Relaxed structures: Pnma GdAlO3(100) on Fm-3m BaTe(100)

2 cells of GdAlO3(100) on 3 of BaTe(100), with [001] along [011]; the film is strained by +0.6% and −4.8% in the plane and +2.0% along its normal. The learned potential PET-MAD placed the film on the substrate, for up to three pairs of terminations. DFT then relaxed up to 6 Å on each side of the interface, with the rest of the substrate held and the rest of the film rigid, and the same atoms of each slab alone.

The interface (28 Al, 18 Ba, 28 Gd, 84 O and 18 Te atoms), relaxed in r2SCAN+rVV10:
176
Lattice="4.9642 0 0 0 14.8927 0 0 0 51.2" pbc="T T F"
Te 0.005 0.005 6.597
Te 0.005 4.969 6.597
Te 0.005 9.933 6.597
Ba 2.488 2.485 6.676
Ba 2.488 7.449 6.676
Ba 2.488 12.414 6.676
Ba 0.006 0.006 10.077
Te 2.486 2.488 10.098
Ba 0.006 4.97 10.077
Te 2.486 7.453 10.098
Ba 0.006 9.934 10.077
Te 2.486 12.417 10.098
Te 0 0 13.599
Ba 2.482 2.482 13.599
Te 0 4.964 13.599
Ba 2.482 7.446 13.599
Te 0 9.928 13.599
Ba 2.482 12.411 13.599
Ba 0 0 17.11
Te 2.482 2.482 17.11
Ba 0 4.964 17.11
Te 2.482 7.446 17.11
Ba 0 9.928 17.11
Te 2.482 12.411 17.11
Ba 2.491 2.472 20.543
Te 0.013 4.965 20.53
Te 0.013 14.872 20.53
Ba 2.489 7.456 20.668
Ba 2.489 12.381 20.667
Te 0.005 9.918 20.76
Ba 0.012 0.168 23.954
Te 2.512 2.464 24.016
Ba 0.012 4.759 23.954
Te 2.549 7.229 24.246
Te 2.549 12.59 24.246
Ba 4.957 9.908 24.514
O 0.455 0.655 26.527
O 0.455 4.263 26.527
O 0.466 8.304 26.608
O 0.466 11.506 26.608
Gd 1.445 6.29 27.072
Gd 1.445 13.52 27.071
O 3.51 9.905 27.408
O 3.627 2.459 27.516
Gd 1.392 2.459 27.633
O 4.151 6.236 27.568
O 4.151 13.574 27.568
Al 4.032 0.641 27.683
Al 4.032 4.277 27.683
Al 4 8.132 27.675
Al 4 11.678 27.676
Gd 1.367 9.905 27.912
O 2.439 0.269 28.547
O 2.439 4.648 28.547
O 2.433 7.77 28.626
O 2.433 12.039 28.626
O 4.921 0.839 29.219
O 4.922 4.078 29.218
O 4.906 8.336 29.241
O 4.906 11.473 29.241
Gd 3.822 6.187 29.925
Gd 3.822 13.623 29.925
O 1.812 2.459 30.064
Al 1.46 0.604 30.224
Al 1.46 4.314 30.224
O 1.799 9.905 30.209
Al 1.443 8.036 30.283
Al 1.443 11.773 30.283
O 1.105 6.187 30.351
O 1.106 13.623 30.351
Gd 4.022 2.459 30.575
Gd 4.005 9.905 30.63
O 2.924 0.308 31.356
O 2.924 4.609 31.355
O 2.921 7.747 31.384
O 2.921 12.063 31.383
O 0.45 0.906 31.847
O 0.45 4.012 31.847
O 0.441 8.338 31.868
O 0.441 11.472 31.868
Gd 1.546 6.182 32.676
Gd 1.546 13.628 32.676
O 3.548 2.459 32.871
O 3.548 9.905 32.871
Al 3.938 0.597 32.964
Al 3.938 4.32 32.964
Al 3.938 8.044 32.964
Al 3.938 11.767 32.964
O 4.328 6.182 33.059
O 4.328 13.629 33.059
Gd 1.366 2.459 33.253
Gd 1.366 9.905 33.253
O 2.496 0.252 34.105
O 2.495 4.666 34.102
O 2.496 7.698 34.105
O 2.495 12.112 34.102
O 0.013 0.942 34.517
O 0.014 3.976 34.517
O 0.013 8.389 34.517
O 0.014 11.422 34.517
Gd 3.848 6.182 35.368
Gd 3.848 13.629 35.368
O 1.846 2.459 35.563
O 1.846 9.905 35.563
Al 1.456 0.598 35.656
Al 1.456 4.32 35.656
Al 1.456 8.044 35.656
Al 1.456 11.766 35.656
O 1.066 6.182 35.75
O 1.066 13.628 35.75
Gd 4.029 2.459 35.945
Gd 4.029 9.906 35.945
O 2.897 0.252 36.797
O 2.898 4.666 36.794
O 2.897 7.698 36.797
O 2.898 12.112 36.794
O 0.416 0.943 37.209
O 0.417 3.976 37.21
O 0.416 8.389 37.209
O 0.417 11.422 37.21
Gd 1.546 6.182 38.06
Gd 1.546 13.628 38.06
Al 3.938 0.597 38.348
O 3.548 2.459 38.255
Al 3.938 4.32 38.348
Al 3.938 8.044 38.348
O 3.548 9.905 38.255
Al 3.938 11.767 38.348
O 4.328 6.182 38.443
O 4.328 13.629 38.443
Gd 1.366 2.459 38.637
Gd 1.366 9.905 38.637
O 2.446 0.271 39.432
O 2.446 4.646 39.431
O 2.446 7.717 39.432
O 2.446 12.093 39.431
O 4.945 0.917 39.927
O 4.946 4 39.927
O 4.945 8.364 39.927
O 4.946 11.446 39.927
Gd 3.856 6.182 40.685
Gd 3.856 13.629 40.685
O 1.849 2.459 40.936
O 1.849 9.905 40.936
Al 1.452 0.585 41.042
Al 1.452 4.332 41.042
Al 1.452 8.031 41.042
Al 1.452 11.778 41.042
O 1.061 6.182 41.168
O 1.061 13.628 41.168
Gd 4.074 2.458 41.368
Gd 4.074 9.905 41.368
O 2.968 0.298 42.046
O 2.97 4.618 42.044
O 2.968 7.744 42.046
O 2.97 12.064 42.044
O 0.458 0.909 42.663
O 0.458 4.007 42.663
O 0.458 8.355 42.663
O 0.458 11.454 42.663
Gd 1.543 6.184 43.525
Gd 1.543 13.63 43.525
Al 3.848 0.512 43.613
Al 3.848 4.405 43.612
Al 3.848 7.959 43.613
Al 3.848 11.851 43.612
O 3.777 2.458 43.752
O 3.777 9.905 43.752
O 4.334 6.182 43.876
O 4.334 13.628 43.876
Gd 1.545 2.46 44.077
Gd 1.545 9.907 44.077
O 2.356 0.483 44.645
O 2.357 4.436 44.644
O 2.356 7.929 44.645
O 2.357 11.882 44.644

The strained slab of Pnma GdAlO3(100) alone (28 Al, 28 Gd and 84 O atoms), relaxed in r2SCAN+rVV10:
140
Lattice="4.9642 0 0 0 14.8927 0 0 0 32" pbc="T T F"
O 0.544 0.704 6.963
O 0.544 4.212 6.962
O 0.544 8.151 6.963
O 0.544 11.658 6.962
Gd 1.399 6.181 7.516
Gd 1.399 13.627 7.516
O 3.581 2.458 7.767
O 4.073 6.181 7.841
O 3.581 9.904 7.767
O 4.073 13.627 7.841
Al 4.041 0.674 8.011
Al 4.041 4.242 8.011
Al 4.041 8.12 8.011
Al 4.041 11.688 8.011
Gd 1.378 2.458 8.102
Gd 1.378 9.905 8.102
O 2.475 0.31 8.975
O 2.474 4.606 8.974
O 2.475 7.756 8.975
O 2.475 12.052 8.974
O 4.93 0.861 9.569
O 4.93 4.055 9.569
O 4.93 8.307 9.569
O 4.93 11.501 9.569
Gd 3.815 6.181 10.27
Gd 3.815 13.628 10.27
O 1.81 2.458 10.491
O 1.81 9.904 10.491
Al 1.464 0.604 10.601
Al 1.464 4.311 10.601
Al 1.464 8.051 10.601
Al 1.464 11.757 10.601
O 1.112 6.181 10.672
O 1.112 13.627 10.672
Gd 4.02 2.458 10.943
Gd 4.02 9.904 10.943
O 2.927 0.298 11.725
O 2.928 4.618 11.725
O 2.927 7.744 11.725
O 2.928 12.064 11.725
O 0.451 0.897 12.201
O 0.451 4.019 12.201
O 0.451 8.343 12.201
O 0.451 11.465 12.201
Gd 1.552 6.181 13.021
Gd 1.552 13.627 13.021
O 3.555 2.458 13.216
O 3.555 9.904 13.216
Al 3.944 0.596 13.309
Al 3.945 4.319 13.309
Al 3.944 8.043 13.309
Al 3.945 11.765 13.309
O 4.335 6.181 13.404
O 4.335 13.627 13.404
Gd 1.373 2.458 13.598
Gd 1.373 9.904 13.598
O 2.502 4.665 14.448
O 2.502 12.111 14.448
O 2.503 0.251 14.45
O 2.503 7.697 14.45
O 0.02 0.941 14.862
O 0.02 3.975 14.862
O 0.02 8.388 14.862
O 0.02 11.421 14.862
Gd 3.855 6.181 15.713
Gd 3.855 13.627 15.713
O 1.853 2.458 15.909
O 1.853 9.904 15.909
Al 1.463 0.597 16.002
Al 1.463 4.319 16.002
Al 1.463 8.043 16.002
Al 1.463 11.765 16.002
O 1.073 6.181 16.096
O 1.073 13.627 16.096
Gd 4.035 2.458 16.29
Gd 4.035 9.905 16.29
O 2.904 0.251 17.142
O 2.905 4.665 17.14
O 2.904 7.697 17.142
O 2.905 12.111 17.14
O 0.423 0.942 17.554
O 0.424 3.975 17.555
O 0.423 8.388 17.554
O 0.424 11.421 17.555
Gd 1.552 6.181 18.405
Gd 1.552 13.627 18.405
O 3.555 2.458 18.601
O 3.555 9.904 18.601
Al 3.944 0.596 18.694
Al 3.945 4.319 18.694
Al 3.944 8.043 18.694
Al 3.945 11.765 18.694
O 4.335 6.181 18.789
O 4.335 13.627 18.789
Gd 1.373 2.458 18.983
Gd 1.373 9.904 18.983
O 2.453 0.27 19.778
O 2.453 4.645 19.776
O 2.453 7.716 19.778
O 2.453 12.091 19.776
O 4.952 0.916 20.272
O 4.953 3.998 20.272
O 4.952 8.363 20.272
O 4.953 11.445 20.272
Gd 3.863 6.181 21.03
Gd 3.863 13.627 21.03
O 1.856 2.458 21.281
O 1.856 9.904 21.281
Al 1.459 0.584 21.387
Al 1.459 4.331 21.388
Al 1.459 8.03 21.387
Al 1.459 11.777 21.388
O 1.068 6.181 21.513
O 1.068 13.627 21.513
Gd 4.08 2.457 21.713
Gd 4.08 9.904 21.713
O 2.975 0.297 22.392
O 2.977 4.617 22.39
O 2.975 7.743 22.392
O 2.977 12.063 22.39
O 0.465 0.908 23.009
O 0.465 4.006 23.008
O 0.465 8.354 23.009
O 0.465 11.453 23.008
Gd 1.55 6.183 23.87
Gd 1.55 13.629 23.87
Al 3.855 0.511 23.958
Al 3.855 4.404 23.957
Al 3.855 7.958 23.958
Al 3.855 11.85 23.957
O 3.784 2.457 24.097
O 3.784 9.904 24.097
O 4.34 6.181 24.221
O 4.34 13.627 24.221
Gd 1.552 2.459 24.422
Gd 1.552 9.906 24.422
O 2.363 0.482 24.99
O 2.364 4.435 24.989
O 2.363 7.928 24.99
O 2.364 11.881 24.989
